Relaxed point defects in Dy2PbTe (I41/amd)

Each is one defect in a periodic cell, named by the atoms that it adds and removes. Nearby atoms may have rearranged, and its site needn't be the most stable one. Unless it was free, the lattice is the bulk crystal's, which may come from another functional.

One Te vacancy (Dy24Pb12Te11), relaxed in r2SCAN+rVV10:
47
Lattice="3.0877 -9.263 -6.2011 3.0877 9.263 -6.2011 12.3506 24.7012 0" pbc="T T T"
Dy 6.173 1.545 -10.869
Dy 12.347 13.893 -10.9
Te 15.44 20.07 -10.851
Te 9.263 7.72 -10.849
Dy 6.174 -1.501 -7.786
Dy 6.174 4.589 -7.789
Pb 9.253 4.622 -7.754
Te 6.184 7.687 -7.751
Dy 6.175 10.806 -7.807
Pb 9.262 10.804 -7.78
Dy 12.352 10.807 -7.803
Te 12.35 13.895 -7.752
Pb 9.251 16.993 -7.751
Dy 12.348 16.983 -7.802
Te 12.308 20.071 -7.759
Dy 12.35 23.157 -7.796
Pb 15.447 29.322 -7.751
Dy 9.281 7.717 -7.704
Dy 9.259 13.894 -7.702
Pb 15.438 16.984 -7.721
Dy 15.421 20.07 -7.705
Pb 15.447 23.167 -7.747
Dy 15.493 26.244 -7.718
Dy 3.091 -1.538 -4.697
Pb 3.099 1.544 -4.666
Dy 3.091 4.628 -4.699
Pb 9.266 7.718 -4.653
Te 6.172 10.807 -4.656
Dy 9.265 10.807 -4.716
Dy 9.255 16.986 -4.697
Te 12.351 16.981 -4.651
Pb 9.256 20.071 -4.667
Pb 3.085 -4.64 -4.639
Dy 6.177 1.544 -4.635
Te 6.176 4.629 -4.65
Pb 3.089 7.73 -4.636
Dy 6.175 7.725 -4.602
Dy 6.172 13.887 -4.604
Pb 9.264 13.895 -4.649
Dy 12.353 13.898 -4.6
Dy 12.353 20.064 -4.603
Te 12.352 23.156 -4.647
Dy 12.352 26.244 -4.584
Te 3.078 4.664 -1.552
Dy 6.119 10.806 -1.518
Te 9.304 16.982 -1.545
Dy 12.355 23.156 -1.5
